Relaxed crystal structures

Y4As3Te (Pm-3m), relaxed in r2SCAN:
{"group": "Pm-3m", "cell": {"a": 5.909}, "sites": [["Te", "1a", 0, 0, 0], ["As", "3c", 0, 0.5, 0.5], ["Y", "1b", 0.5, 0.5, 0.5], ["Y", "3d", 0.5, 0, 0]]}

Y4As3Se (Pm-3m), relaxed in r2SCAN:
{"group": "Pm-3m", "cell": {"a": 5.803}, "sites": [["Se", "1a", 0, 0, 0], ["As", "3c", 0, 0.5, 0.5], ["Y", "1b", 0.5, 0.5, 0.5], ["Y", "3d", 0.5, 0, 0]]}

BaY3Pt4 (Pmmn), relaxed in r2SCAN:
{"group": "Pmmn", "origin": 2, "cell": {"a": 3.901, "b": 4.414, "c": 22.375}, "sites": [["Ba", "2a", 0.25, 0.25, 0.0658], ["Pt", "2a", 0.25, 0.25, 0.8868], ["Pt", "2b", 0.25, 0.75, 0.8079], ["Y", "2b", 0.25, 0.75, 0.2142], ["Y", "2b", 0.25, 0.75, 0.6821], ["Pt", "2b", 0.25, 0.75, 0.343], ["Pt", "2a", 0.25, 0.25, 0.4237], ["Y", "2a", 0.25, 0.25, 0.5521]]}

BaY3Pt4 (Pmmn), relaxed in PBEsol:
{"group": "Pmmn", "origin": 2, "cell": {"a": 3.836, "b": 4.395, "c": 22.017}, "sites": [["Ba", "2a", 0.25, 0.25, 0.0637], ["Pt", "2a", 0.25, 0.25, 0.8893], ["Pt", "2b", 0.25, 0.75, 0.8106], ["Y", "2b", 0.25, 0.75, 0.2124], ["Y", "2b", 0.25, 0.75, 0.6833], ["Pt", "2b", 0.25, 0.75, 0.3424], ["Pt", "2a", 0.25, 0.25, 0.4229], ["Y", "2a", 0.25, 0.25, 0.5523]]}

CsY2ThAs2Te2 (R-3m), relaxed in r2SCAN:
{"group": "R-3m", "cell": {"a": 4.306, "c": 47.685}, "sites": [["Cs", "3a", 0, 0, 0], ["Th", "3b", 0, 0, 0.5], ["As", "6c", 0, 0, 0.1306], ["Y", "6c", 0, 0, 0.2369], ["Te", "6c", 0, 0, 0.3923]]}

CsY4Th3As6Te2 (R-3m), relaxed in r2SCAN:
{"group": "R-3m", "cell": {"a": 4.247, "c": 88.468}, "sites": [["Cs", "3a", 0, 0, 0], ["Th", "3b", 0, 0, 0.5], ["As", "6c", 0, 0, 0.071], ["Y", "6c", 0, 0, 0.1285], ["As", "6c", 0, 0, 0.1861], ["Th", "6c", 0, 0, 0.2424], ["Te", "6c", 0, 0, 0.3014], ["Y", "6c", 0, 0, 0.3857], ["As", "6c", 0, 0, 0.4436]]}

KY4Th3As6Te2 (R-3m), relaxed in r2SCAN:
{"group": "R-3m", "cell": {"a": 4.241, "c": 86.241}, "sites": [["K", "3a", 0, 0, 0], ["Th", "3b", 0, 0, 0.5], ["As", "6c", 0, 0, 0.0684], ["Y", "6c", 0, 0, 0.1275], ["As", "6c", 0, 0, 0.1867], ["Th", "6c", 0, 0, 0.2445], ["Te", "6c", 0, 0, 0.3051], ["Y", "6c", 0, 0, 0.3826], ["As", "6c", 0, 0, 0.4421]]}

NaY4Th3As6Te2 (R-3m), relaxed in r2SCAN:
{"group": "R-3m", "cell": {"a": 4.23, "c": 84.108}, "sites": [["Na", "3a", 0, 0, 0], ["Th", "3b", 0, 0, 0.5], ["As", "6c", 0, 0, 0.0657], ["Y", "6c", 0, 0, 0.1264], ["As", "6c", 0, 0, 0.1872], ["Th", "6c", 0, 0, 0.2466], ["Te", "6c", 0, 0, 0.309], ["Y", "6c", 0, 0, 0.3794], ["As", "6c", 0, 0, 0.4405]]}

KY4Th3As6Te2 (R-3m), relaxed in PBEsol:
{"group": "R-3m", "cell": {"a": 4.177, "c": 85.747}, "sites": [["K", "3a", 0, 0, 0], ["Th", "3b", 0, 0, 0.5], ["As", "6c", 0, 0, 0.0682], ["Th", "6c", 0, 0, 0.1263], ["As", "6c", 0, 0, 0.1869], ["Y", "6c", 0, 0, 0.2465], ["Te", "6c", 0, 0, 0.3052], ["Y", "6c", 0, 0, 0.3827], ["As", "6c", 0, 0, 0.4394]]}

BaLaY2Pt4 (Pmmn), relaxed in r2SCAN:
{"group": "Pmmn", "origin": 2, "cell": {"a": 3.958, "b": 4.51, "c": 22.183}, "sites": [["Ba", "2a", 0.25, 0.25, 0.0628], ["Pt", "2a", 0.25, 0.25, 0.896], ["Pt", "2b", 0.25, 0.75, 0.8093], ["La", "2b", 0.25, 0.75, 0.2116], ["Y", "2b", 0.25, 0.75, 0.679], ["Pt", "2b", 0.25, 0.75, 0.3447], ["Pt", "2a", 0.25, 0.25, 0.4237], ["Y", "2a", 0.25, 0.25, 0.5519]]}

KY4Th3As6Te2 (P2/m), relaxed in r2SCAN:
{"group": "P2/m", "cell": {"a": 7.328, "b": 4.237, "c": 28.966, "beta": 94.9}, "sites": [["Th", "1a", 0, 0, 0], ["Th", "1e", 0.5, 0.5, 0], ["As", "2m", 0.6897, 0, 0.0607], ["As", "2n", 0.1832, 0.5, 0.0604], ["Th", "2m", 0.374, 0, 0.1186], ["Y", "2n", 0.8718, 0.5, 0.1187], ["As", "2m", 0.0512, 0, 0.1769], ["As", "2n", 0.5664, 0.5, 0.1786], ["Y", "2m", 0.7461, 0, 0.2365], ["Th", "2n", 0.2429, 0.5, 0.2357], ["As", "2m", 0.4332, 0, 0.2953], ["As", "2n", 0.9297, 0.5, 0.2949], ["Y", "2m", 0.1154, 0, 0.3525], ["Y", "2n", 0.6187, 0.5, 0.3523], ["Te", "2m", 0.8048, 0, 0.4156], ["Te", "2n", 0.3051, 0.5, 0.4153], ["K", "1g", 0.5, 0, 0.5], ["K", "1f", 0, 0.5, 0.5]]}

KY4Th3As6Te2 (P63/mmc), relaxed in r2SCAN:
{"group": "P6_3/mmc", "cell": {"a": 4.234, "c": 57.784}, "sites": [["Th", "2a", 0, 0, 0], ["As", "4f", "1/3", "2/3", 0.0303], ["Th", "4f", "1/3", "2/3", 0.94], ["As", "4e", 0, 0, 0.0905], ["Y", "4f", "1/3", "2/3", 0.1194], ["As", "4f", "1/3", "2/3", 0.8525], ["Y", "4e", 0, 0, 0.176], ["Te", "4f", "1/3", "2/3", 0.2075], ["K", "2d", "1/3", "2/3", 0.75]]}
